Relaxed surfaces of Mn6Fe7 (R-3m)

Miller indices refer to the conventional cell with roughly a = 4.6 Å, c = 24.7 Å. A slab's termination, or an adsorbate's site, needn't be the most stable one. Unless it was free, the lattice is the bulk crystal's, which may come from another functional.

A (0001) slab with CO2H added as an adsorbate (CFe42HMn36O2, net moment 0.8 μB), relaxed in r2SCAN with the first 60 atoms held:
82
Lattice="0 8.2048 0 -7.1056 4.1024 0 0 0 30.305" pbc="T T F"
Mn -4.737 2.735 5.874
Mn 0 2.735 5.874
Mn -2.369 6.837 5.874
Fe -1.166 0.673 7.011
Fe -2.369 2.756 7.011
Fe -5.939 4.776 7.011
Fe -3.535 4.776 7.011
Fe -1.202 4.776 7.011
Fe -4.737 6.858 7.011
Fe 0 6.858 7.011
Fe -5.903 8.878 7.011
Fe -3.571 8.878 7.011
Mn -4.737 2.735 8.57
Mn 0 2.735 8.57
Mn -2.369 6.837 8.57
Fe -2.369 1.367 8.985
Fe -4.737 5.47 8.985
Fe 0 5.47 8.985
Mn 0 0 9.401
Mn -2.369 4.102 9.401
Mn -4.737 8.205 9.401
Fe -3.568 2.06 10.952
Fe -1.169 2.06 10.952
Fe -4.737 4.085 10.952
Fe 0 4.085 10.952
Fe -5.936 6.162 10.952
Fe -3.538 6.162 10.952
Fe -1.199 6.162 10.952
Fe -2.369 8.188 10.952
Fe -5.906 10.265 10.952
Mn 0 0 12.081
Mn -2.369 4.102 12.081
Mn -4.737 8.205 12.081
Mn -2.369 1.367 13.24
Mn -4.737 5.47 13.24
Mn 0 5.47 13.24
Mn -4.737 2.735 13.323
Mn 0 2.735 13.323
Mn -2.369 6.837 13.323
Mn 0 0 14.482
Mn -2.369 4.102 14.482
Mn -4.737 8.205 14.482
Fe -3.538 2.043 15.611
Fe -1.199 2.043 15.611
Fe -4.737 4.12 15.611
Fe 0 4.12 15.611
Fe -5.906 6.145 15.611
Fe -3.568 6.145 15.611
Fe -1.169 6.145 15.611
Fe -2.369 8.222 15.611
Fe -5.936 10.247 15.611
Mn 0 0 17.162
Mn -2.369 4.102 17.162
Mn -4.737 8.205 17.162
Fe -4.737 2.735 17.578
Fe 0 2.735 17.578
Fe -2.369 6.837 17.578
Mn -2.369 1.367 17.993
Mn -4.737 5.47 17.993
Mn 0 5.47 17.993
Fe -5.93 3.434 19.529
Fe -3.532 3.422 19.526
Fe -1.183 3.421 19.55
Fe -7.103 5.469 19.549
Fe -2.359 5.455 19.529
Fe -1.171 7.537 19.526
Fe -5.911 7.527 19.571
Fe -3.569 7.528 19.565
Fe -4.739 9.554 19.565
Mn -2.361 1.372 20.767
Mn -4.726 5.461 20.756
Mn -0.002 5.484 20.757
Mn -4.732 2.782 21.709
Mn -2.326 6.818 21.71
Mn -0.031 2.717 21.835
Mn -2.381 4.109 21.758
Mn -4.707 8.224 21.809
Mn 0 8.19 21.757
O -6.854 6.971 23.816
O -4.906 8.085 23.778
C -5.874 7.526 24.366
H -5.85 7.53 25.464
